Relaxed surfaces of FeAl (P4/mmm)

Miller indices refer to the conventional cell with roughly a = 2.6 Å, c = 3.7 Å. A slab's termination, or an adsorbate's site, needn't be the most stable one. Unless it was free, the lattice is the bulk crystal's, which may come from another functional.

A (101) slab (10 Al and 10 Fe atoms), relaxed in RPBE:
20
Lattice="2.6626 0 0 0 9.1045 0 0 0 22.7786" pbc="T T F"
Al 1.331 2.22 6.882
Al 1.331 6.772 6.882
Fe 0 4.478 7.199
Fe 0 9.031 7.199
Al 1.331 0.754 9.225
Fe 0 3.004 9.224
Al 1.331 5.306 9.225
Fe 0 7.557 9.224
Fe 0 1.438 11.389
Al 1.331 3.714 11.389
Fe 0 5.99 11.389
Al 1.331 8.266 11.389
Al 1.331 2.121 13.554
Fe 0 4.423 13.555
Al 1.331 6.673 13.554
Fe 0 8.975 13.555
Fe 0 2.949 15.579
Fe 0 7.501 15.579
Al 1.331 0.655 15.896
Al 1.331 5.208 15.896

A (101) slab with H added as an adsorbate (30 Al, 30 Fe and 1 H atoms), relaxed in RPBE with the first 36 atoms held:
61
Lattice="7.9877 0 0 0 9.1045 0 0 0 22.7786" pbc="T T F"
Al 1.331 2.22 5.632
Al 3.994 2.22 5.632
Al 6.656 2.22 5.632
Al 1.331 6.772 5.632
Al 3.994 6.772 5.632
Al 6.656 6.772 5.632
Fe 0 4.478 5.949
Fe 2.663 4.478 5.949
Fe 5.325 4.478 5.949
Fe 0 9.031 5.949
Fe 2.663 9.031 5.949
Fe 5.325 9.031 5.949
Al 1.331 0.754 7.975
Al 3.994 0.754 7.975
Al 6.656 0.754 7.975
Fe 0 3.004 7.974
Fe 2.663 3.004 7.974
Fe 5.325 3.004 7.974
Al 1.331 5.306 7.975
Al 3.994 5.306 7.975
Al 6.656 5.306 7.975
Fe 0 7.557 7.974
Fe 2.663 7.557 7.974
Fe 5.325 7.557 7.974
Fe 0 1.438 10.139
Fe 2.663 1.438 10.139
Fe 5.325 1.438 10.139
Al 1.331 3.714 10.139
Al 3.994 3.714 10.139
Al 6.656 3.714 10.139
Fe 0 5.99 10.139
Fe 2.663 5.99 10.139
Fe 5.325 5.99 10.139
Al 1.331 8.266 10.139
Al 3.994 8.266 10.139
Al 6.656 8.266 10.139
Al 1.331 2.129 12.286
Al 3.989 2.132 12.318
Al 6.661 2.132 12.318
Fe 0.006 4.425 12.311
Fe 2.657 4.425 12.311
Fe 5.325 4.427 12.304
Al 1.331 6.686 12.301
Al 3.992 6.675 12.304
Al 6.658 6.675 12.304
Fe 2.665 8.982 12.295
Fe 5.325 8.98 12.31
Fe 7.985 8.982 12.295
Fe 5.325 2.958 14.337
Fe 2.674 7.515 14.328
Fe 5.325 7.506 14.331
Fe 7.976 7.515 14.328
Fe 0.033 2.963 14.36
Fe 2.63 2.963 14.36
Al 1.331 0.614 14.597
Al 4 0.654 14.646
Al 6.65 0.654 14.646
Al 1.331 5.254 14.638
Al 3.992 5.213 14.653
Al 6.658 5.213 14.653
H 1.331 2.527 15.421

A (101) slab (30 Al and 30 Fe atoms), relaxed in RPBE with the first 36 atoms held:
60
Lattice="7.9877 0 0 0 9.1045 0 0 0 22.7786" pbc="T T F"
Al 1.331 2.22 5.632
Al 3.994 2.22 5.632
Al 6.656 2.22 5.632
Al 1.331 6.772 5.632
Al 3.994 6.772 5.632
Al 6.656 6.772 5.632
Fe 0 4.478 5.949
Fe 2.663 4.478 5.949
Fe 5.325 4.478 5.949
Fe 0 9.031 5.949
Fe 2.663 9.031 5.949
Fe 5.325 9.031 5.949
Al 1.331 0.754 7.975
Al 3.994 0.754 7.975
Al 6.656 0.754 7.975
Fe 0 3.004 7.974
Fe 2.663 3.004 7.974
Fe 5.325 3.004 7.974
Al 1.331 5.306 7.975
Al 3.994 5.306 7.975
Al 6.656 5.306 7.975
Fe 0 7.557 7.974
Fe 2.663 7.557 7.974
Fe 5.325 7.557 7.974
Fe 0 1.438 10.139
Fe 2.663 1.438 10.139
Fe 5.325 1.438 10.139
Al 1.331 3.714 10.139
Al 3.994 3.714 10.139
Al 6.656 3.714 10.139
Fe 0 5.99 10.139
Fe 2.663 5.99 10.139
Fe 5.325 5.99 10.139
Al 1.331 8.266 10.139
Al 3.994 8.266 10.139
Al 6.656 8.266 10.139
Al 1.331 2.122 12.304
Al 3.994 2.123 12.304
Al 6.657 2.123 12.304
Fe 0 4.423 12.306
Fe 2.662 4.423 12.306
Fe 5.325 4.424 12.304
Al 1.331 6.675 12.304
Al 3.994 6.674 12.304
Al 6.656 6.674 12.304
Fe 0 8.976 12.304
Fe 2.663 8.976 12.304
Fe 5.325 8.976 12.306
Fe 0 2.952 14.331
Fe 2.663 2.952 14.331
Fe 5.325 2.953 14.33
Fe 0 7.505 14.328
Fe 2.663 7.505 14.328
Fe 5.325 7.504 14.33
Al 1.331 0.657 14.648
Al 3.994 0.657 14.648
Al 6.656 0.657 14.648
Al 1.331 5.21 14.648
Al 3.994 5.21 14.648
Al 6.657 5.21 14.648
